Relaxed structures: P-3m1 MgCl2(0001) on P3121 Te(10-10)

12 cells of MgCl2(0001) on 5 of Te(10-10), with [1-210] along [2-423]; the film is strained by +1.8% and −3.8% in the plane and +1.0% along its normal. The learned potential PET-MAD placed the film on the substrate, for up to three pairs of terminations. DFT then relaxed up to 6 Å on each side of the interface, with the rest of the substrate held and the rest of the film rigid, and the same atoms of each slab alone.

The interface (96 Cl, 48 Mg and 90 Te atoms), relaxed in r2SCAN+rVV10:
234
Lattice="-8.9331 5.9503 0 -4.4666 -11.9007 0 0 0 60.48" pbc="T T F"
Te -10.651 -6.063 7.677
Te -6.184 -6.063 7.677
Te -10.651 -0.113 7.677
Te -6.185 -0.113 7.677
Te -1.718 -0.113 7.677
Te -12.331 -4.049 8.59
Te -7.864 -4.049 8.59
Te -3.398 -4.049 8.59
Te -7.864 1.902 8.59
Te -3.398 1.902 8.59
Te -6.116 -8.024 9.702
Te -10.583 -2.074 9.702
Te -6.116 -2.074 9.702
Te -1.65 -2.074 9.702
Te -6.116 3.876 9.702
Te -12.827 -5.965 11.598
Te -8.361 -5.965 11.598
Te -3.894 -5.965 11.598
Te -8.361 -0.014 11.598
Te -3.894 -0.014 11.598
Te -5.651 -9.917 12.611
Te -10.118 -3.967 12.611
Te -5.651 -3.967 12.611
Te -10.118 1.983 12.611
Te -5.651 1.983 12.611
Te -8.341 -7.934 13.637
Te -3.874 -7.934 13.637
Te -8.341 -1.983 13.637
Te -3.874 -1.983 13.637
Te -8.341 3.967 13.637
Te -10.574 -5.95 15.453
Te -6.107 -5.95 15.453
Te -10.574 0 15.453
Te -6.107 0 15.453
Te -1.641 0 15.453
Te -12.351 -3.967 16.479
Te -7.885 -3.967 16.479
Te -3.418 -3.967 16.479
Te -7.885 1.983 16.479
Te -3.418 1.983 16.479
Te -6.107 -7.934 17.505
Te -10.574 -1.983 17.505
Te -6.107 -1.983 17.505
Te -1.641 -1.983 17.505
Te -6.107 3.967 17.505
Te -12.807 -5.95 19.321
Te -8.341 -5.95 19.321
Te -3.874 -5.95 19.321
Te -8.341 0 19.321
Te -3.874 0 19.321
Te -5.651 -9.917 20.347
Te -10.118 -3.967 20.347
Te -5.651 -3.967 20.347
Te -10.118 1.983 20.347
Te -5.651 1.983 20.347
Te -8.341 -7.934 21.374
Te -3.874 -7.934 21.374
Te -8.341 -1.983 21.374
Te -3.874 -1.983 21.374
Te -8.341 3.967 21.374
Te -10.574 -5.95 23.19
Te -6.107 -5.95 23.19
Te -10.574 0 23.19
Te -6.107 0 23.19
Te -1.641 0 23.19
Te -12.351 -3.967 24.216
Te -7.885 -3.967 24.216
Te -3.418 -3.967 24.216
Te -7.885 1.983 24.216
Te -3.418 1.983 24.216
Te -6.128 -7.92 25.236
Te -10.591 -1.974 25.233
Te -6.12 -1.973 25.232
Te -1.657 -1.972 25.231
Te -6.127 3.982 25.237
Te -8.383 0.054 27.049
Te -12.85 -5.885 27.098
Te -8.399 -5.889 27.106
Te -3.926 -5.897 27.102
Te -3.925 0.07 27.057
Te -10.165 2.014 28.131
Te -5.723 2.022 28.139
Te -5.69 -9.87 28.187
Te -10.148 -3.902 28.188
Te -5.701 -3.913 28.151
Te -8.499 -7.862 29.086
Te -4.013 -7.831 29.118
Te -8.4 -1.894 29.055
Te -4.001 -1.876 29.052
Te -8.436 4.014 29.053
Cl -10.159 -5.332 32.446
Cl -6.802 -3.843 32.436
Cl -6.43 -0.382 32.428
Cl -3.072 1.106 32.439
Cl -6.069 3.101 32.436
Cl -4.192 -9.31 32.479
Cl -7.151 -7.311 32.462
Cl -3.811 -5.818 32.469
Cl -3.431 -2.366 32.508
Cl -9.809 -1.865 32.48
Cl -9.407 1.616 32.452
Cl -9.046 5.098 32.513
Mg -6.298 -9.146 33.842
Mg -9.274 -7.159 33.818
Mg -5.917 -5.663 33.838
Mg -8.905 -3.695 33.833
Mg -5.558 -2.201 33.835
Mg -8.527 -0.218 33.824
Mg -5.181 1.268 33.803
Mg -2.954 -7.653 33.867
Mg -12.245 -5.176 33.873
Mg -2.563 -4.191 33.874
Mg -2.204 -0.703 33.881
Mg -8.158 3.252 33.852
Cl -8.405 -8.99 35.206
Cl -5.05 -7.495 35.236
Cl -11.358 -7.012 35.235
Cl -8.025 -5.518 35.216
Cl -4.685 -4.025 35.238
Cl -10.997 -3.537 35.245
Cl -7.652 -2.046 35.215
Cl -4.317 -0.546 35.224
Cl -10.617 -0.063 35.244
Cl -7.272 1.418 35.214
Cl -5.427 -10.955 35.256
Cl -1.316 -2.544 35.256
Cl -4.123 -9.372 38.326
Cl -7.101 -7.388 38.326
Cl -3.751 -5.901 38.326
Cl -10.079 -5.405 38.326
Cl -6.729 -3.917 38.326
Cl -3.379 -2.43 38.326
Cl -9.707 -1.934 38.326
Cl -6.357 -0.446 38.326
Cl -3.007 1.041 38.326
Cl -9.334 1.537 38.326
Cl -5.984 3.025 38.326
Cl -8.962 5.008 38.326
Mg -6.226 -9.213 39.709
Mg -9.204 -7.229 39.709
Mg -5.854 -5.742 39.709
Mg -12.181 -5.246 39.709
Mg -2.504 -4.254 39.709
Mg -8.831 -3.758 39.709
Mg -5.481 -2.271 39.709
Mg -11.809 -1.775 39.709
Mg -2.131 -0.783 39.709
Mg -8.459 -0.287 39.709
Mg -5.109 1.2 39.709
Mg -8.087 3.184 39.709
Cl -5.351 -11.038 41.09
Cl -8.329 -9.055 41.09
Cl -4.979 -7.567 41.09
Cl -11.307 -7.071 41.09
Cl -7.957 -5.584 41.09
Cl -4.607 -4.096 41.09
Cl -10.935 -3.6 41.09
Cl -1.257 -2.609 41.09
Cl -7.585 -2.113 41.09
Cl -4.235 -0.625 41.09
Cl -10.562 -0.129 41.09
Cl -7.212 1.358 41.09
Cl -4.123 -9.372 44.228
Cl -7.101 -7.388 44.228
Cl -3.751 -5.901 44.228
Cl -10.079 -5.405 44.228
Cl -6.729 -3.917 44.228
Cl -3.379 -2.43 44.228
Cl -9.707 -1.934 44.228
Cl -6.357 -0.446 44.228
Cl -3.007 1.041 44.228
Cl -9.334 1.537 44.228
Cl -5.984 3.025 44.228
Cl -8.962 5.008 44.228
Mg -6.226 -9.213 45.611
Mg -9.204 -7.229 45.611
Mg -5.854 -5.742 45.611
Mg -12.181 -5.246 45.611
Mg -2.504 -4.254 45.611
Mg -8.831 -3.758 45.611
Mg -5.481 -2.271 45.611
Mg -11.809 -1.775 45.611
Mg -2.131 -0.783 45.611
Mg -8.459 -0.287 45.611
Mg -5.109 1.2 45.611
Mg -8.087 3.184 45.611
Cl -5.351 -11.038 46.992
Cl -8.329 -9.055 46.992
Cl -4.979 -7.567 46.992
Cl -11.307 -7.071 46.992
Cl -7.957 -5.584 46.992
Cl -4.607 -4.096 46.992
Cl -10.935 -3.6 46.992
Cl -1.257 -2.609 46.992
Cl -7.585 -2.113 46.992
Cl -4.235 -0.625 46.992
Cl -10.562 -0.129 46.992
Cl -7.212 1.358 46.992
Cl -4.06 -9.427 50.069
Cl -7.038 -7.443 50.069
Cl -3.688 -5.956 50.069
Cl -10.015 -5.46 50.069
Cl -6.666 -3.972 50.069
Cl -3.316 -2.485 50.069
Cl -9.643 -1.989 50.069
Cl -6.293 -0.501 50.069
Cl -2.943 0.986 50.069
Cl -9.271 1.482 50.069
Cl -5.921 2.97 50.069
Cl -8.899 4.953 50.069
Mg -6.161 -9.269 51.448
Mg -9.139 -7.286 51.448
Mg -5.789 -5.798 51.448
Mg -12.117 -5.302 51.448
Mg -2.439 -4.311 51.448
Mg -8.767 -3.815 51.448
Mg -5.417 -2.327 51.448
Mg -11.744 -1.831 51.448
Mg -2.067 -0.84 51.448
Mg -8.395 -0.344 51.448
Mg -5.045 1.144 51.448
Mg -8.022 3.127 51.448
Cl -5.283 -11.099 52.837
Cl -8.261 -9.115 52.837
Cl -4.911 -7.628 52.837
Cl -11.238 -7.132 52.837
Cl -7.888 -5.644 52.837
Cl -4.539 -4.157 52.837
Cl -10.866 -3.661 52.837
Cl -1.189 -2.669 52.837
Cl -7.516 -2.173 52.837
Cl -4.166 -0.686 52.837
Cl -10.494 -0.19 52.837
Cl -7.144 1.298 52.837

The strained slab of P-3m1 MgCl2(0001) alone (96 Cl and 48 Mg atoms), relaxed in r2SCAN+rVV10:
144
Lattice="-8.9331 5.9503 0 -4.4666 -11.9007 0 0 0 33.6" pbc="T T F"
Cl -4.198 -9.302 6.618
Cl -7.176 -7.32 6.617
Cl -3.827 -5.832 6.618
Cl -10.154 -5.337 6.618
Cl -6.803 -3.848 6.619
Cl -3.453 -2.361 6.619
Cl -9.781 -1.864 6.619
Cl -6.432 -0.377 6.619
Cl -3.081 1.111 6.619
Cl -9.411 1.606 6.62
Cl -6.059 3.095 6.617
Cl -9.036 5.079 6.619
Mg -6.3 -9.145 8.008
Mg -2.95 -7.657 8.008
Mg -9.277 -7.162 8.008
Mg -5.927 -5.675 8.008
Mg -12.255 -5.177 8.008
Mg -2.579 -4.188 8.008
Mg -8.906 -3.691 8.008
Mg -5.555 -2.203 8.008
Mg -2.204 -0.715 8.008
Mg -8.533 -0.219 8.008
Mg -5.183 1.269 8.008
Mg -8.161 3.252 8.008
Cl -5.42 -10.974 9.387
Cl -8.397 -8.991 9.388
Cl -5.047 -7.503 9.388
Cl -11.375 -7.006 9.388
Cl -8.024 -5.519 9.387
Cl -4.677 -4.032 9.388
Cl -11.004 -3.534 9.387
Cl -1.327 -2.545 9.387
Cl -7.653 -2.048 9.387
Cl -4.302 -0.56 9.386
Cl -10.631 -0.065 9.388
Cl -7.28 1.423 9.387
Cl -4.116 -9.381 12.472
Cl -7.094 -7.398 12.472
Cl -3.744 -5.91 12.472
Cl -10.072 -5.414 12.472
Cl -6.722 -3.927 12.472
Cl -3.372 -2.439 12.472
Cl -9.699 -1.943 12.472
Cl -6.349 -0.456 12.472
Cl -2.999 1.032 12.472
Cl -9.327 1.528 12.472
Cl -5.977 3.015 12.472
Cl -8.955 4.999 12.472
Mg -6.219 -9.222 13.854
Mg -9.196 -7.239 13.854
Mg -5.846 -5.751 13.854
Mg -12.174 -5.255 13.854
Mg -2.497 -4.264 13.854
Mg -8.824 -3.768 13.854
Mg -5.474 -2.28 13.854
Mg -11.802 -1.784 13.854
Mg -2.124 -0.793 13.854
Mg -8.452 -0.297 13.854
Mg -5.102 1.191 13.854
Mg -8.08 3.174 13.854
Cl -5.344 -11.048 15.236
Cl -8.322 -9.065 15.236
Cl -4.972 -7.577 15.236
Cl -11.3 -7.081 15.236
Cl -7.95 -5.593 15.236
Cl -4.6 -4.106 15.236
Cl -10.927 -3.61 15.236
Cl -1.25 -2.618 15.236
Cl -7.578 -2.122 15.236
Cl -4.228 -0.635 15.236
Cl -10.555 -0.139 15.236
Cl -7.205 1.349 15.236
Cl -4.116 -9.381 18.374
Cl -7.094 -7.398 18.374
Cl -3.744 -5.91 18.374
Cl -10.072 -5.414 18.374
Cl -6.722 -3.927 18.374
Cl -3.372 -2.439 18.374
Cl -9.699 -1.943 18.374
Cl -6.349 -0.456 18.374
Cl -2.999 1.032 18.374
Cl -9.327 1.528 18.374
Cl -5.977 3.015 18.374
Cl -8.955 4.999 18.374
Mg -6.219 -9.222 19.756
Mg -9.196 -7.239 19.756
Mg -5.846 -5.751 19.756
Mg -12.174 -5.255 19.756
Mg -2.497 -4.264 19.756
Mg -8.824 -3.768 19.756
Mg -5.474 -2.28 19.756
Mg -11.802 -1.784 19.756
Mg -2.124 -0.793 19.756
Mg -8.452 -0.297 19.756
Mg -5.102 1.191 19.756
Mg -8.08 3.174 19.756
Cl -5.344 -11.048 21.138
Cl -8.322 -9.065 21.138
Cl -4.972 -7.577 21.138
Cl -11.3 -7.081 21.138
Cl -7.95 -5.593 21.138
Cl -4.6 -4.106 21.138
Cl -10.927 -3.61 21.138
Cl -1.25 -2.618 21.138
Cl -7.578 -2.122 21.138
Cl -4.228 -0.635 21.138
Cl -10.555 -0.139 21.138
Cl -7.205 1.349 21.138
Cl -4.053 -9.436 24.215
Cl -7.031 -7.453 24.215
Cl -3.681 -5.965 24.215
Cl -10.008 -5.469 24.215
Cl -6.658 -3.982 24.215
Cl -3.308 -2.494 24.215
Cl -9.636 -1.998 24.215
Cl -6.286 -0.511 24.215
Cl -2.936 0.977 24.215
Cl -9.264 1.473 24.215
Cl -5.914 2.96 24.215
Cl -8.892 4.944 24.215
Mg -6.154 -9.279 25.594
Mg -9.132 -7.296 25.594
Mg -5.782 -5.808 25.594
Mg -12.109 -5.312 25.594
Mg -2.432 -4.32 25.594
Mg -8.759 -3.824 25.594
Mg -5.41 -2.337 25.594
Mg -11.737 -1.841 25.594
Mg -2.06 -0.849 25.594
Mg -8.387 -0.353 25.594
Mg -5.037 1.134 25.594
Mg -8.015 3.118 25.594
Cl -5.276 -11.108 26.983
Cl -8.254 -9.125 26.983
Cl -4.904 -7.637 26.983
Cl -11.231 -7.141 26.983
Cl -7.881 -5.654 26.983
Cl -4.531 -4.166 26.983
Cl -10.859 -3.67 26.983
Cl -1.181 -2.679 26.983
Cl -7.509 -2.183 26.983
Cl -4.159 -0.695 26.983
Cl -10.487 -0.199 26.983
Cl -7.137 1.288 26.983
